Relaxed structures from a DFT study of the etch step (*N)2SiF2 + COF2(g) → (*N)SiF3 + *N(COF) (COF2 breaking the Si-N back bond; once the site has reacted with 1 HF; the site also has a dative bond to *NH2) on β-Si3N4(0001) with 6.0 NH2 and 6.0 NH per nm²

They can include metastable forms, forms that only their symmetry keeps from distorting, and reference structures, such as a clean host or a free molecule. Many lattices were held, and may come from another functional. Learned potentials proposed many of the starting structures, and made any amorphous part.

A slab (1 C, 4 F, 44 H, 68 N, 1 O and 45 Si atoms), relaxed in r2SCAN+rVV10 with the first 60 atoms held:
163
Lattice="13.1581 0 0 -6.5791 11.3953 0 0 0 25" pbc="T T F"
H 10.907 0.976 6
H 6.859 1.361 6
H 1.971 1.461 6
H 4.328 4.775 6
H 0.28 5.159 6
H 8.55 5.26 6
H -2.251 8.573 6
H 6.859 8.958 6
H 1.971 9.058 6
H 4.546 1.866 6.36
H -0.657 2.727 6.36
H 9.269 3.005 6.359
H -2.033 5.664 6.36
H 5.922 6.525 6.36
H 2.689 6.803 6.359
H 4.546 9.463 6.36
H -0.657 10.323 6.36
H -3.89 10.602 6.359
N 8.772 0 7.197
Si 10.487 0.212 7.197
Si 7.731 1.379 7.197
Si 1.52 2.207 7.197
N -0.203 2.392 7.197
N 4.609 2.426 7.197
N 8.752 2.779 7.197
N 2.193 3.798 7.197
Si 3.908 4.011 7.197
Si 1.152 5.177 7.197
Si 8.099 6.006 7.197
N -1.97 6.225 7.197
N 6.376 6.191 7.197
N 2.173 6.577 7.197
N -4.386 7.597 7.197
Si -2.672 7.809 7.197
Si 7.731 8.975 7.197
Si 1.52 9.804 7.197
N -0.203 9.989 7.197
N 4.609 10.023 7.197
N -4.406 10.375 7.197
N 4.386 0 8.649
N 10.985 1.02 8.649
N 1.97 1.372 8.649
N 6.783 1.406 8.649
Si 5.059 1.591 8.649
Si -1.152 2.42 8.649
Si 9.251 3.586 8.649
N -2.193 3.799 8.649
N 4.406 4.818 8.649
N 0.203 5.205 8.649
N 8.549 5.171 8.649
Si -1.52 5.389 8.649
Si 5.427 6.218 8.649
Si 2.672 7.384 8.649
N 4.386 7.597 8.649
N -2.173 8.617 8.649
N 1.97 8.969 8.649
N 6.782 9.003 8.649
Si 5.059 9.188 8.649
Si -1.152 10.017 8.649
Si -3.908 11.183 8.649
N 8.751 0.017 10.12
Si 10.469 0.215 10.1
Si 7.724 1.412 10.111
Si 1.516 2.169 10.149
N -0.224 2.401 10.11
N 4.609 2.423 10.088
N 8.758 2.808 10.103
Si 3.905 4.006 10.122
Si 1.161 5.185 10.134
Si 8.085 5.99 10.099
N -1.929 6.215 10.107
N 6.362 6.168 10.084
N 2.176 6.593 10.092
N 8.783 7.568 10.119
Si -2.662 7.795 10.097
Si 7.741 8.944 10.086
Si 1.506 9.821 10.09
N -0.214 9.987 10.084
N 4.621 10.037 10.087
N -4.34 10.301 10.052
N 2.184 3.786 10.2
Si -3.82 11.165 11.435
N 1.967 1.263 11.513
Si -1.21 2.394 11.525
Si 5.42 6.238 11.54
Si 2.699 7.452 11.511
N -2.183 8.632 11.541
N 6.793 8.935 11.522
N 1.95 9 11.54
Si 5.083 9.218 11.549
Si -1.134 10.004 11.546
N 4.433 0.001 11.64
N 10.862 1.07 11.554
N 6.77 1.472 11.563
Si 5.046 1.627 11.567
Si 9.246 3.607 11.573
N 4.386 4.835 11.582
N 0.249 5.235 11.644
N 8.555 5.186 11.555
Si -1.491 5.402 11.581
N 4.404 7.631 11.597
N -2.176 3.81 11.691
F 13.081 0.009 12.064
H 0.641 3.091 12.762
N -0.041 2.342 12.898
N 4.445 2.492 12.919
N -2.054 6.288 12.921
N 6.462 6.28 12.885
N 2.265 6.613 12.903
N -0.163 9.992 12.94
N 4.486 10.048 12.922
N -4.514 10.462 12.914
Si 10.42 0.237 13.02
Si 1.03 0.772 13.023
Si 7.684 1.39 13.032
N 8.723 2.755 12.962
Si 8.145 6.058 12.993
Si -2.677 7.872 13.013
Si 7.682 8.964 12.991
Si 1.53 9.809 13.021
Si 3.961 4.116 13.105
N 8.719 0.021 13.177
Si 1.115 5.426 13.161
N -4.373 7.663 13.151
H 3.899 1.865 13.507
H 9.485 2.722 13.64
H -2.443 5.67 13.635
H 2.987 6.647 13.621
H 6.114 6.946 13.577
H 4.047 9.405 13.582
H -3.798 10.448 13.646
H -0.501 10.689 13.607
N 2.209 4.087 13.669
H -0.512 2.551 13.781
F 2.236 1.317 14.028
F 0.229 0.281 14.407
N 10.861 1.174 14.41
N 6.646 1.306 14.4
N 4.598 5.036 14.406
H 5.589 5.224 14.389
N 8.686 5.245 14.417
H -0.575 6.397 14.411
N -2.267 8.784 14.411
N 6.692 8.865 14.389
N 2.082 8.996 14.439
H 5.913 1.995 14.51
H 6.076 9.652 14.544
H 8.363 4.296 14.552
N 0.213 5.78 14.556
H -1.302 9.019 14.589
H 1.715 8.079 14.658
H 11.769 0.973 14.816
C 1.938 3.492 14.857
H 10.159 1.149 15.138
H -0.017 5.031 15.195
H 7.22 8.677 15.232
H 7.06 1.042 15.282
H 4.286 4.762 15.325
H 8.611 5.783 15.271
H -2.756 8.526 15.258
H 2.108 9.579 15.265
O 0.894 3.302 15.421
F 3.079 3.097 15.524

A slab (1 C, 4 F, 44 H, 68 N, 1 O and 45 Si atoms), relaxed in r2SCAN+rVV10 with the first 60 atoms held:
163
Lattice="13.1581 0 0 -6.5791 11.3953 0 0 0 25" pbc="T T F"
H 10.907 0.976 6
H 6.859 1.361 6
H 1.971 1.461 6
H 4.328 4.775 6
H 0.28 5.159 6
H 8.55 5.26 6
H -2.251 8.573 6
H 6.859 8.958 6
H 1.971 9.058 6
H 4.546 1.866 6.36
H -0.657 2.727 6.36
H 9.268 3.005 6.359
H -2.033 5.664 6.36
H 5.922 6.525 6.36
H 2.69 6.803 6.359
H 4.546 9.463 6.36
H -0.657 10.323 6.36
H -3.89 10.602 6.359
N 8.772 0 7.197
Si 10.487 0.212 7.197
Si 7.731 1.378 7.197
Si 1.52 2.207 7.197
N -0.203 2.392 7.197
N 4.609 2.426 7.197
N 8.752 2.779 7.197
N 2.193 3.798 7.197
Si 3.908 4.011 7.197
Si 1.152 5.177 7.197
Si 8.099 6.006 7.197
N -1.97 6.225 7.197
N 6.376 6.19 7.197
N 2.173 6.577 7.197
N -4.386 7.597 7.197
Si -2.672 7.809 7.197
Si 7.731 8.975 7.197
Si 1.52 9.804 7.197
N -0.203 9.989 7.197
N 4.609 10.023 7.197
N -4.406 10.375 7.197
N 4.386 0 8.649
N 10.985 1.02 8.649
N 1.97 1.372 8.649
N 6.782 1.406 8.649
Si 5.059 1.591 8.649
Si -1.152 2.42 8.649
Si 9.251 3.586 8.649
N -2.193 3.798 8.649
N 4.406 4.818 8.649
N 0.203 5.205 8.649
N 8.549 5.171 8.649
Si -1.52 5.39 8.649
Si 5.427 6.218 8.649
Si 2.672 7.384 8.649
N 4.386 7.597 8.649
N -2.173 8.617 8.649
N 1.97 8.969 8.649
N 6.782 9.003 8.649
Si 5.059 9.188 8.649
Si -1.152 10.017 8.649
Si -3.908 11.183 8.649
N 8.75 0.017 10.12
Si 10.468 0.214 10.099
Si 7.723 1.412 10.111
N -0.223 2.402 10.107
N 4.608 2.422 10.089
N 8.757 2.809 10.103
Si 3.905 4.006 10.12
Si 1.161 5.184 10.135
Si 8.086 5.992 10.099
N -1.927 6.216 10.108
N 6.364 6.17 10.083
N 2.175 6.593 10.093
N 8.783 7.569 10.119
Si -2.661 7.795 10.097
Si 7.741 8.945 10.086
Si 1.505 9.82 10.09
N -0.214 9.987 10.085
N 4.621 10.037 10.087
N -4.341 10.303 10.053
Si 1.517 2.169 10.151
N 2.184 3.786 10.198
Si -3.823 11.168 11.438
N 1.962 1.265 11.517
Si -1.212 2.394 11.517
Si 5.422 6.24 11.539
Si 2.697 7.451 11.513
N -2.183 8.632 11.542
N 6.793 8.935 11.523
N 1.948 9 11.541
Si -1.135 10.005 11.547
N 4.431 0.001 11.641
N 10.86 1.071 11.552
N 6.769 1.472 11.563
Si 5.044 1.627 11.569
Si 9.246 3.608 11.572
N 4.388 4.838 11.575
N 0.251 5.229 11.648
N 8.557 5.188 11.554
Si -1.489 5.402 11.583
N 4.404 7.631 11.598
Si 5.083 9.218 11.55
N -2.176 3.811 11.69
F 13.079 0.004 12.068
H 0.612 3.093 12.824
N -0.062 2.329 12.901
N 4.445 2.493 12.92
N -2.048 6.29 12.924
N 6.465 6.282 12.881
N 2.263 6.616 12.91
N -0.165 9.992 12.941
N 4.485 10.049 12.922
N -4.517 10.467 12.919
Si 10.416 0.236 13.017
Si 1.025 0.772 13.027
Si 7.682 1.392 13.032
N 8.721 2.757 12.961
Si 8.146 6.061 12.993
Si -2.675 7.874 13.014
Si 7.682 8.964 12.993
Si 1.528 9.81 13.022
Si 3.971 4.121 13.099
N 8.717 0.022 13.173
Si 1.124 5.416 13.164
N -4.371 7.665 13.151
H 3.905 1.873 13.522
H 9.473 2.737 13.647
H -2.431 5.675 13.643
H 2.991 6.639 13.622
H 6.109 6.935 13.582
H 4.046 9.406 13.582
H -0.502 10.69 13.607
N 2.213 4.08 13.664
H -3.8 10.454 13.651
H -0.588 2.486 13.762
F 2.211 1.337 14.04
F 0.221 0.274 14.413
N 10.862 1.167 14.414
N 6.652 1.304 14.405
N 4.605 5.032 14.405
H 5.598 5.203 14.388
N 8.683 5.247 14.419
H -0.517 6.461 14.399
N -2.266 8.784 14.413
N 6.692 8.862 14.39
N 2.084 9.003 14.44
H 5.919 1.989 14.536
H 6.077 9.649 14.549
H 8.342 4.305 14.556
N 0.225 5.792 14.562
H -1.304 9.029 14.595
H 1.736 8.08 14.663
H 11.755 0.923 14.83
C 2.118 3.537 14.906
H 10.146 1.151 15.13
H -0.099 5.07 15.186
H 7.216 8.664 15.233
H 7.072 1.019 15.278
F 0.805 3.3 15.288
H 4.302 4.673 15.303
H 8.599 5.79 15.269
H -2.76 8.534 15.259
H 2.116 9.586 15.266
O 2.961 3.247 15.705

A slab (1 C, 4 F, 44 H, 68 N, 1 O and 45 Si atoms), relaxed in r2SCAN+rVV10 with the first 60 atoms held:
163
Lattice="13.1581 0 0 -6.5791 11.3953 0 0 0 25" pbc="T T F"
H 10.907 0.976 6
H 6.859 1.361 6
H 1.971 1.461 6
H 4.328 4.775 6
H 0.28 5.159 6
H 8.55 5.26 6
H -2.251 8.573 6
H 6.859 8.958 6
H 1.971 9.058 6
H 4.546 1.866 6.36
H -0.657 2.727 6.36
H 9.269 3.005 6.359
H -2.033 5.664 6.36
H 5.922 6.525 6.36
H 2.689 6.803 6.359
H 4.546 9.463 6.36
H -0.657 10.323 6.36
H -3.89 10.602 6.359
N 8.772 0 7.197
Si 10.487 0.212 7.197
Si 7.731 1.379 7.197
Si 1.52 2.207 7.197
N -0.203 2.392 7.197
N 4.609 2.426 7.197
N 8.752 2.779 7.197
N 2.193 3.798 7.197
Si 3.908 4.011 7.197
Si 1.152 5.177 7.197
Si 8.099 6.006 7.197
N -1.97 6.225 7.197
N 6.376 6.191 7.197
N 2.173 6.577 7.197
N -4.386 7.597 7.197
Si -2.672 7.809 7.197
Si 7.731 8.975 7.197
Si 1.52 9.804 7.197
N -0.203 9.989 7.197
N 4.609 10.023 7.197
N -4.406 10.375 7.197
N 4.386 0 8.649
N 10.985 1.02 8.649
N 1.97 1.372 8.649
N 6.783 1.406 8.649
Si 5.059 1.591 8.649
Si -1.152 2.42 8.649
Si 9.251 3.586 8.649
N -2.193 3.799 8.649
N 4.406 4.818 8.649
N 0.203 5.205 8.649
N 8.549 5.171 8.649
Si -1.52 5.389 8.649
Si 5.427 6.218 8.649
Si 2.672 7.384 8.649
N 4.386 7.597 8.649
N -2.173 8.617 8.649
N 1.97 8.969 8.649
N 6.782 9.003 8.649
Si 5.059 9.188 8.649
Si -1.152 10.017 8.649
Si -3.908 11.183 8.649
N -4.34 10.313 10.049
N 8.766 0.01 10.123
Si 10.487 0.219 10.113
Si 7.732 1.398 10.102
Si 1.473 2.191 10.122
N -0.242 2.386 10.147
N 4.603 2.412 10.089
N 8.734 2.802 10.084
Si 3.906 3.999 10.12
Si 1.152 5.19 10.129
Si 8.074 5.998 10.102
N -1.938 6.235 10.077
N 6.352 6.183 10.09
N 2.188 6.582 10.087
N 8.777 7.579 10.136
Si -2.661 7.8 10.096
Si 7.738 8.956 10.093
Si 1.519 9.815 10.092
N -0.201 9.976 10.079
N 4.63 10.033 10.09
N 2.18 3.775 10.205
N 1.958 1.212 11.509
Si 9.208 3.619 11.539
N 10.903 3.86 11.525
Si -1.512 5.406 11.534
Si 2.689 7.429 11.523
N 1.957 8.986 11.541
N 6.814 9.03 11.549
Si 5.091 9.206 11.55
Si -1.103 9.972 11.549
Si -3.755 11.048 11.474
N 10.909 1.054 11.571
N 6.793 1.459 11.56
Si 5.078 1.606 11.551
Si -1.253 2.464 11.597
N 4.391 4.804 11.586
N 8.485 5.177 11.559
N 0.225 5.259 11.603
Si 5.407 6.22 11.551
N 4.401 7.619 11.606
N -2.143 8.591 11.551
N -2.105 11.382 11.607
C 1.187 0.954 12.593
O 0.098 0.469 12.683
N 4.447 2.443 12.898
N 8.756 2.739 12.936
N -2.075 6.231 12.914
N 6.431 6.291 12.905
N 2.243 6.56 12.902
N -0.139 9.99 12.946
N 4.521 10.046 12.914
N -4.256 10.224 12.858
Si 10.458 0.229 13.034
Si 7.718 1.38 13.025
Si 8.103 6.021 13.019
Si -2.683 7.826 13.02
Si 7.751 8.963 13.008
Si 1.556 9.805 13.019
N -0.502 2.85 13.085
Si 3.934 4.061 13.098
Si 1.134 5.283 13.102
N 8.749 0.009 13.181
N -4.38 7.594 13.196
H 4.044 1.802 13.572
H 9.521 2.691 13.611
H -0.943 3.609 13.587
N 2.24 4.02 13.631
H -2.56 5.601 13.558
H 3.007 6.534 13.574
H 6.061 6.923 13.613
H 4.116 9.409 13.6
H -3.578 10.262 13.616
H -0.485 10.682 13.613
F 1.835 1.231 13.788
H -0.144 2.206 13.757
H -0.704 6.055 14.317
N 6.68 1.314 14.4
N 4.633 4.899 14.422
N 8.641 5.17 14.419
N -2.198 8.689 14.432
N 2.122 8.975 14.423
N 6.752 9.006 14.404
N 10.822 1.057 14.506
H 5.99 2.043 14.531
H 8.357 4.208 14.541
H 5.63 5.049 14.455
N 0.126 5.495 14.483
H 6.09 9.771 14.46
H 1.806 8.026 14.566
H -1.213 8.884 14.553
H 11.77 1.213 14.814
Si 2.024 3.444 15.199
H 10.257 0.735 15.281
H 7.125 1.069 15.275
H 4.219 4.877 15.341
H 8.605 5.691 15.285
H 0.599 5.798 15.325
H -2.621 8.364 15.292
H 7.244 8.884 15.28
H 2.074 9.513 15.279
F 3.181 2.439 15.619
F 0.677 2.739 15.633
F 2.194 4.605 16.291

A slab (1 C, 4 F, 44 H, 68 N, 1 O and 45 Si atoms), relaxed in r2SCAN+rVV10 with the first 60 atoms held:
163
Lattice="13.1581 0 0 -6.5791 11.3953 0 0 0 25" pbc="T T F"
H 10.907 0.976 6
H 6.859 1.361 6
H 1.971 1.461 6
H 4.328 4.775 6
H 0.28 5.159 6
H 8.55 5.26 6
H -2.251 8.573 6
H 6.859 8.958 6
H 1.971 9.058 6
H 4.546 1.866 6.36
H -0.657 2.727 6.36
H 9.269 3.005 6.359
H -2.033 5.664 6.36
H 5.922 6.525 6.36
H 2.689 6.803 6.359
H 4.546 9.463 6.36
H -0.657 10.323 6.36
H -3.89 10.602 6.359
N 8.772 0 7.197
Si 10.487 0.212 7.197
Si 7.731 1.379 7.197
Si 1.52 2.207 7.197
N -0.203 2.392 7.197
N 4.609 2.426 7.197
N 8.752 2.779 7.197
N 2.193 3.798 7.197
Si 3.908 4.011 7.197
Si 1.152 5.177 7.197
Si 8.099 6.006 7.197
N -1.97 6.225 7.197
N 6.376 6.191 7.197
N 2.173 6.577 7.197
N -4.386 7.597 7.197
Si -2.672 7.809 7.197
Si 7.731 8.975 7.197
Si 1.52 9.804 7.197
N -0.203 9.989 7.197
N 4.609 10.023 7.197
N -4.406 10.375 7.197
N 4.386 0 8.649
N 10.985 1.02 8.649
N 1.97 1.372 8.649
N 6.783 1.406 8.649
Si 5.059 1.591 8.649
Si -1.152 2.42 8.649
Si 9.251 3.586 8.649
N -2.193 3.799 8.649
N 4.406 4.818 8.649
N 0.203 5.205 8.649
N 8.549 5.171 8.649
Si -1.52 5.389 8.649
Si 5.427 6.218 8.649
Si 2.672 7.384 8.649
N 4.386 7.597 8.649
N -2.173 8.617 8.649
N 1.97 8.969 8.649
N 6.782 9.003 8.649
Si 5.059 9.188 8.649
Si -1.152 10.017 8.649
Si -3.908 11.183 8.649
N -4.338 10.309 10.047
N 8.775 0.02 10.129
Si 10.498 0.222 10.117
Si 7.729 1.4 10.105
Si 1.475 2.175 10.133
N -0.233 2.409 10.122
N 4.604 2.408 10.093
N 8.727 2.804 10.082
Si 3.912 3.997 10.126
Si 1.162 5.187 10.104
Si 8.073 6.002 10.101
N -1.948 6.227 10.082
N 6.349 6.184 10.093
N 2.189 6.587 10.096
N 8.779 7.58 10.134
Si -2.659 7.798 10.099
Si 7.738 8.955 10.094
Si 1.523 9.826 10.091
N -0.198 9.983 10.077
N 4.634 10.03 10.095
N 2.184 3.766 10.209
N 1.888 1.173 11.538
Si 9.197 3.623 11.532
N 10.886 3.857 11.527
Si -1.519 5.401 11.543
Si 2.673 7.45 11.537
N 1.965 9.014 11.545
Si -1.101 9.972 11.549
Si -3.769 11.046 11.481
N 10.946 1.067 11.569
N 6.792 1.464 11.567
Si 5.072 1.595 11.558
Si -1.234 2.499 11.554
N 4.389 4.801 11.594
N 8.486 5.182 11.558
N 0.219 5.261 11.552
Si 5.406 6.214 11.559
N 4.388 7.61 11.626
N -2.122 8.576 11.556
N 6.818 9.011 11.553
Si 5.094 9.196 11.556
N -2.115 11.375 11.598
C 1.132 0.875 12.652
O 0.094 0.297 12.755
N 4.417 2.411 12.903
N 8.752 2.752 12.935
N -2.002 6.229 12.949
N 6.438 6.293 12.908
N -0.126 10.012 12.941
N 4.512 10.036 12.913
N -4.229 10.197 12.862
Si 10.489 0.233 13.025
Si 7.72 1.39 13.033
N -0.332 2.894 12.959
H 0.68 2.904 12.958
Si 1.142 5.287 13.005
Si 8.112 6.016 13.023
N 2.141 6.655 12.951
Si -2.649 7.812 13.033
Si 7.769 8.944 13.009
Si 1.569 9.835 13.029
Si 3.925 4.036 13.104
N 8.777 0.04 13.194
N -4.351 7.578 13.197
H 3.923 1.785 13.532
N 2.229 4.052 13.543
H 9.503 2.771 13.621
H -2.469 5.606 13.61
H 2.919 6.562 13.607
H 6.07 6.924 13.619
H 4.078 9.406 13.589
H -3.53 10.211 13.602
H -0.484 10.689 13.617
F 1.772 1.234 13.817
H -0.659 2.444 13.804
N 6.68 1.326 14.4
N 4.63 4.891 14.417
H 5.623 5.066 14.379
N 8.639 5.163 14.431
N -2.183 8.7 14.437
N 6.762 8.971 14.398
H 6.081 9.719 14.438
N 11.006 1.068 14.453
H 5.934 2.006 14.488
H -0.625 4.742 14.496
N 2.14 9.044 14.45
H 8.289 4.224 14.567
N 0.279 5.197 14.557
H -1.201 8.898 14.571
H 1.871 8.096 14.658
H 11.945 0.871 14.78
H 0.169 6.07 15.062
H 10.364 1.017 15.232
Si 1.758 3.905 15.218
H 7.094 1.102 15.294
H 4.344 4.6 15.343
H 8.571 5.704 15.284
H -2.624 8.399 15.296
H 7.245 8.868 15.282
H 2.181 9.618 15.281
F 2.958 2.895 15.688
F 0.565 2.962 15.739
F 2.147 5.073 16.262
